Relaxed surfaces of Ga3Al3O8 (P-1)

Miller indices refer to the conventional cell with roughly a = 6.1 Å, b = 5.9 Å, c = 11.2 Å, alpha = 90.0°, beta = 120.4°, gamma = 76.0°. A slab's termination, or an adsorbate's site, needn't be the most stable one. Unless it was free, the lattice is the bulk crystal's, which may come from another functional.

A (10-1) slab (12 Al, 12 Ga and 32 O atoms), relaxed in r2SCAN with the first 28 atoms held:
56
Lattice="5.9457 0 0 -1.4849 9.5306 0 0 0 26.4891" pbc="T T F"
O 2.981 7.4 10.734
Ga -0.004 3.65 10.789
Ga 2.979 3.651 10.795
O -0.005 7.385 10.769
Al 1.492 8.466 11.076
Al 4.457 8.472 11.083
O 1.486 0.266 11.288
O 4.461 0.309 11.303
O 4.463 3.178 11.886
O 1.485 3.27 11.899
Ga 1.487 1.574 12.632
Al 4.461 1.554 12.601
O 1.539 8.075 12.91
O 4.41 8.078 12.914
O -0.05 1.344 13.579
O 3.024 1.341 13.575
Ga 0.002 7.845 13.857
Al 2.974 7.865 13.888
O 0.004 6.149 14.59
O 2.972 6.241 14.603
O 2.974 9.11 15.187
O 0.003 9.153 15.202
Al 2.978 0.947 15.406
Al -0.003 0.953 15.414
O 1.494 2.034 15.72
Ga 1.493 5.769 15.7
Ga 4.456 5.768 15.694
O 4.454 2.019 15.755
O 0.057 8.317 7.007
O 2.919 8.3 6.999
Ga 4.46 7.945 7.728
Al 1.488 7.984 7.833
O 4.464 6.245 8.622
O 1.484 6.346 8.642
O 1.491 9.237 9.252
O 4.459 9.267 9.268
Al 1.482 0.925 9.563
Al 4.465 0.93 9.57
O 0.006 2.095 9.678
O 2.968 2.079 9.682
Ga 0.002 5.853 9.685
Ga 2.973 5.853 9.675
Ga 1.487 3.566 16.804
Ga 4.462 3.566 16.814
O 1.483 7.324 16.811
O 4.466 7.34 16.807
Al 0.007 8.494 16.926
Al 2.969 8.489 16.92
O -0.002 0.182 17.237
O 2.976 0.152 17.221
O 0.005 3.074 17.847
O 2.971 3.174 17.867
Al 0.001 1.435 18.656
Ga 2.974 1.474 18.761
O 1.432 1.102 19.482
O 4.516 1.119 19.49

A (10-2) slab (18 Al, 18 Ga and 48 O atoms), relaxed in r2SCAN:
84
Lattice="5.9457 0 0 -2.9718 11.2775 0 0 0 28.7301" pbc="T T F"
O 0.004 5.622 7.855
O 2.977 5.718 7.893
O 1.546 3.226 8.449
O 4.409 3.227 8.446
Al 1.505 4.993 8.368
Al 4.449 4.995 8.37
O 0.006 0.734 8.947
O 2.973 0.809 9
O -1.531 7.938 8.96
O 1.541 7.941 8.957
Ga 0.003 2.54 9.245
Al 2.98 2.556 9.271
Ga 0.006 6.995 9.491
Al 2.977 6.957 9.534
Ga 1.494 0.001 9.881
Ga 4.458 0.006 9.878
O 1.535 5.657 10.062
O 4.417 5.654 10.066
Ga -1.496 9.02 10.547
Ga 1.506 9.024 10.541
O 0.006 3.514 10.85
O 2.972 3.473 10.826
O 2.975 8.056 11.141
O 1.48 1.335 11.185
O 4.471 1.371 11.15
O 0.007 8.129 11.166
Al 1.493 4.623 11.605
Al 4.459 4.625 11.614
Al -0.003 2.064 12.093
Al 2.981 2.061 12.089
O 0.008 5.372 12.459
O 2.971 5.356 12.468
O 1.49 3.043 12.911
O 4.462 3.069 12.937
O -0.052 0.694 13.34
O 3.029 0.69 13.334
O -1.484 9.463 13.822
O 1.49 9.536 13.88
Ga 1.488 0 14.025
Al 4.462 0.003 14.068
Ga -0.002 6.213 14.132
Ga 2.982 6.212 14.132
Ga 0.008 8.563 14.598
Ga 2.97 8.564 14.598
Ga 1.49 3.499 14.705
Al 4.462 3.496 14.662
O 4.462 5.24 14.85
O 1.49 5.313 14.908
O -0.051 2.808 15.396
O 3.03 2.805 15.39
O 4.462 0.429 15.793
O 1.488 0.455 15.819
O -0.002 9.403 16.271
O 2.981 9.419 16.262
Al -0.002 1.438 16.641
Al 2.981 1.434 16.638
Al -1.487 10.153 17.125
Al 1.493 10.151 17.117
O 1.498 2.163 17.545
O 4.453 2.128 17.58
O -0.001 6.647 17.564
O 2.976 6.72 17.59
O 0.006 0.025 17.904
O 0 11.262 17.88
Ga -1.5 5.752 18.189
Ga 1.503 5.756 18.183
O -1.529 9.119 18.669
O 1.535 9.122 18.664
Ga 1.484 3.497 18.849
Ga 4.466 3.492 18.852
Ga 0 7.781 19.239
Al 2.975 7.819 19.196
Al -0.002 0.943 19.459
Ga 2.975 0.959 19.485
O 0.005 2.69 19.73
O 2.972 2.764 19.783
O -1.535 6.835 19.773
O 1.537 6.838 19.77
O 1.432 0.272 20.281
O 4.515 0.271 20.284
Al -1.499 9.783 20.363
Al 1.503 9.781 20.36
O 2.975 9.057 20.837
O 0.002 9.154 20.875
